Relaxed point defects in HgCd3TeSe3 (R3m)

Each is one defect in a periodic cell, named by the atoms that it adds and removes. Nearby atoms may have rearranged, and its site needn't be the most stable one. Unless it was free, the lattice is the bulk crystal's, which may come from another functional.

One Cd vacancy (Cd23Hg8Se24Te8), relaxed in r2SCAN+rVV10:
63
Lattice="-8.7918 5.0759 7.1688 -8.7918 -5.0759 -7.1688 0 -10.1519 7.1688" pbc="T T T"
Te -8.774 -5.094 -4.377
Se -6.589 -6.326 -0.967
Se -8.867 -2.634 -0.967
Te -8.893 -10.093 -0.883
Te -4.42 -2.524 -0.872
Te -13.218 -2.447 -0.927
Se -10.939 -6.236 -0.846
Hg -4.365 -7.426 0.04
Cd -6.71 -3.878 -0.005
Hg -8.222 -0.329 0.009
Hg -0.147 -0.121 0.04
Cd -6.622 -11.404 0.076
Cd -8.721 -7.485 0.117
Cd -11.042 -3.737 0.201
Se -13.165 0.01 2.552
Se -6.598 -11.418 2.727
Se -10.987 -11.194 2.692
Se -8.987 -7.73 2.692
Se -15.285 -3.898 2.66
Se -6.559 -3.751 2.666
Se -2.183 -3.816 2.718
Se -4.427 -0.058 2.666
Te -8.847 0.032 2.683
Te -4.371 -7.62 2.792
Se -10.958 -3.888 2.802
Hg -12.894 -12.76 3.441
Te -12.676 -7.909 3.371
Hg -8.584 -5.295 3.441
Cd -8.894 -12.516 3.48
Cd -6.796 -8.881 3.48
Hg -17.518 -5.114 3.534
Cd -15.22 -1.38 3.531
Cd -4.396 -4.967 3.631
Cd -11.13 -1.381 3.56
Cd -2.292 -1.323 3.631
Cd -15.319 -8.888 3.718
Cd -13.15 -5.131 3.718
Cd -6.577 -1.278 3.684
Se -11.49 -8.594 5.588
Se -2.212 -8.897 6.202
Se -6.548 -8.77 6.202
Te -8.885 -5.095 6.242
Se -10.945 -1.222 6.23
Se -8.81 2.476 6.23
Se -15.619 -8.817 6.345
Se -4.465 -5.175 6.322
Se -13.361 -4.907 6.345
Se -6.534 -1.304 6.347
Hg -4.216 -2.642 6.708
Cd -13.341 -9.903 7.046
Cd -11.282 -6.336 7.046
Cd -4.393 -10.016 7.164
Cd -8.794 -2.478 7.175
Cd -10.931 1.235 7.234
Cd -6.646 1.241 7.175
Cd -2.274 -6.471 7.286
Cd -6.681 -6.335 7.37
Se -10.987 -6.369 9.721
Se -8.663 -2.58 9.829
Se -6.508 -6.332 9.971
Hg -13.154 -7.633 10.695
Cd -8.765 -7.436 10.729
Cd -10.811 -3.895 10.7
